Relaxed structures: P4/nmm ZrS(001) on P63/mmc Cr2AlC(0001)

5 cells of ZrS(001) on 9 of Cr2AlC(0001), with [110] along [1-100]; the film is strained by +0.1% and −3.7% in the plane and +2.7% along its normal. The learned potential PET-MAD placed the film on the substrate, for up to three pairs of terminations. DFT then relaxed up to 6 Å on each side of the interface, with the rest of the substrate held and the rest of the film rigid, and the same atoms of each slab alone.

The interface (18 Al, 18 C, 36 Cr, 30 S and 30 Zr atoms), relaxed in r2SCAN+rVV10:
132
Lattice="0 4.8917 0 -12.709 -2.4459 0 0 0 40.96" pbc="T T F"
Al -9.89 -0.809 6.74
Al -7.065 -0.809 6.74
Al -4.241 -0.809 6.74
Al -11.302 1.637 6.74
Al -8.477 1.637 6.74
Al -5.653 1.637 6.74
Al -2.829 1.637 6.74
Al -0.005 1.637 6.74
Al -1.417 4.082 6.74
Cr -11.297 -1.628 8.916
Cr -8.473 -1.628 8.916
Cr -9.885 0.818 8.916
Cr -7.061 0.818 8.916
Cr -4.237 0.818 8.916
Cr -1.412 0.818 8.916
Cr -5.649 3.264 8.916
Cr -2.824 3.264 8.916
Cr 0 3.264 8.916
C -11.297 0.004 9.973
C -8.473 0.004 9.973
C -5.649 0.004 9.973
C -2.824 0.004 9.973
C 0 0.004 9.973
C -9.885 2.45 9.973
C -7.061 2.45 9.973
C -4.236 2.45 9.973
C -1.412 2.45 9.973
Cr -9.884 -0.813 11.055
Cr -7.06 -0.813 11.055
Cr -4.235 -0.813 11.055
Cr -11.296 1.633 11.055
Cr -8.472 1.633 11.055
Cr -5.647 1.633 11.055
Cr -2.823 1.633 11.055
Cr 0.001 1.633 11.055
Cr -1.411 4.079 11.055
Al -11.301 -1.634 13.139
Al -8.471 -1.63 13.133
Al -9.885 0.817 13.133
Al -7.058 0.813 13.138
Al -4.235 0.813 13.138
Al -1.407 0.812 13.14
Al -5.645 3.258 13.138
Al -2.822 3.264 13.135
Al 0 3.257 13.138
Cr -9.895 -0.813 15.224
Cr -7.065 -0.831 15.23
Cr -4.237 -0.804 15.239
Cr -11.296 1.624 15.235
Cr -8.468 1.639 15.227
Cr -5.641 1.604 15.234
Cr -2.819 1.621 15.226
Cr -0.005 1.599 15.241
Cr -1.411 4.083 15.242
C -11.286 -0.024 16.303
C -8.472 0.014 16.28
C -5.641 -0.012 16.3
C -2.825 0.024 16.292
C -7.072 2.424 16.297
C -4.233 2.444 16.291
C -1.417 2.432 16.302
C -9.884 2.465 16.284
C -0.004 4.886 16.306
Cr -12.697 0.783 17.304
Cr -9.884 0.836 17.336
Cr -5.667 3.218 17.318
Cr -2.822 3.272 17.304
Cr -11.3 -1.688 17.401
Cr -8.471 -1.599 17.362
Cr -7.047 0.756 17.362
Cr -4.239 0.838 17.419
Cr -1.409 0.806 17.442
S -7.77 -0.416 19.238
S -2.699 -0.409 19.232
S -10.389 2.025 19.238
S -5.263 2.031 19.236
S -0.189 2.022 19.235
Zr -10.329 -0.428 19.887
Zr -5.255 -0.411 19.919
Zr -7.815 2.03 19.882
Zr -2.73 2.02 19.905
Zr -0.177 4.469 19.943
Zr -7.809 -0.387 21.933
Zr -2.721 -0.4 21.937
Zr -0.176 2.049 21.933
Zr -10.35 2.056 21.942
Zr -5.254 2.051 21.935
S -10.342 -0.391 22.623
S -5.267 -0.397 22.623
S -2.717 2.047 22.627
S -7.804 2.056 22.611
S -0.179 4.494 22.633
S -7.803 -0.4 24.844
S -2.72 -0.4 24.844
S -10.345 2.046 24.844
S -5.261 2.046 24.844
S -0.178 2.046 24.844
Zr -10.345 -0.399 25.547
Zr -5.261 -0.399 25.547
Zr -7.803 2.047 25.547
Zr -2.719 2.047 25.547
Zr -0.177 4.493 25.547
Zr -7.804 -0.401 27.572
Zr -2.72 -0.401 27.572
Zr -10.346 2.045 27.572
Zr -5.262 2.045 27.572
Zr -0.178 2.045 27.572
S -10.346 -0.402 28.276
S -5.262 -0.402 28.276
S -7.804 2.044 28.276
S -2.72 2.044 28.276
S -0.179 4.49 28.276
S -7.804 -0.409 30.643
S -2.72 -0.409 30.643
S -10.345 2.037 30.643
S -5.262 2.037 30.643
S -0.178 2.037 30.643
Zr -10.346 -0.409 31.42
Zr -5.263 -0.409 31.42
Zr -7.805 2.037 31.42
Zr -2.721 2.037 31.42
Zr -0.179 4.483 31.42
Zr -7.809 -0.408 33.338
Zr -2.725 -0.408 33.338
Zr -10.351 2.038 33.338
Zr -5.267 2.038 33.338
Zr -0.184 2.038 33.338
S -10.352 -0.409 34.108
S -5.268 -0.409 34.108
S -7.81 2.037 34.108
S -2.727 2.037 34.108
S -0.185 4.483 34.108

The strained slab of P4/nmm ZrS(001) alone (30 S and 30 Zr atoms), relaxed in r2SCAN+rVV10:
60
Lattice="0 4.8917 0 -12.709 -2.4459 0 0 0 28.8" pbc="T T F"
S -7.802 -0.437 7.043
S -2.719 -0.437 7.043
S -10.344 2.009 7.043
S -5.26 2.009 7.043
S -0.177 2.009 7.043
Zr -10.344 -0.437 7.807
Zr -5.261 -0.437 7.807
Zr -7.802 2.009 7.807
Zr -2.719 2.009 7.807
Zr -0.177 4.455 7.807
Zr -7.802 -0.438 9.794
Zr -2.718 -0.438 9.794
Zr -10.344 2.008 9.794
Zr -5.26 2.008 9.794
Zr -0.176 2.008 9.794
S -10.344 -0.438 10.437
S -5.26 -0.438 10.437
S -7.802 2.008 10.437
S -2.718 2.008 10.437
S -0.176 4.454 10.437
S -7.802 -0.442 12.684
S -2.719 -0.442 12.684
S -10.344 2.004 12.684
S -5.26 2.004 12.684
S -0.177 2.004 12.684
Zr -10.344 -0.441 13.387
Zr -5.26 -0.441 13.387
Zr -7.802 2.005 13.387
Zr -2.718 2.005 13.387
Zr -0.176 4.451 13.387
Zr -7.803 -0.443 15.412
Zr -2.719 -0.443 15.412
Zr -10.345 2.003 15.412
Zr -5.261 2.003 15.412
Zr -0.177 2.003 15.412
S -10.345 -0.444 16.115
S -5.261 -0.444 16.115
S -7.803 2.002 16.115
S -2.719 2.002 16.115
S -0.177 4.448 16.115
S -7.803 -0.451 18.483
S -2.719 -0.451 18.483
S -10.345 1.995 18.483
S -5.261 1.995 18.483
S -0.177 1.995 18.483
Zr -10.345 -0.45 19.259
Zr -5.262 -0.451 19.259
Zr -7.804 1.995 19.259
Zr -2.72 1.995 19.259
Zr -0.178 4.441 19.259
Zr -7.808 -0.45 21.177
Zr -2.724 -0.45 21.177
Zr -10.35 1.996 21.177
Zr -5.266 1.996 21.177
Zr -0.183 1.996 21.177
S -10.351 -0.45 21.948
S -5.267 -0.451 21.948
S -7.809 1.995 21.948
S -2.726 1.995 21.948
S -0.184 4.441 21.948
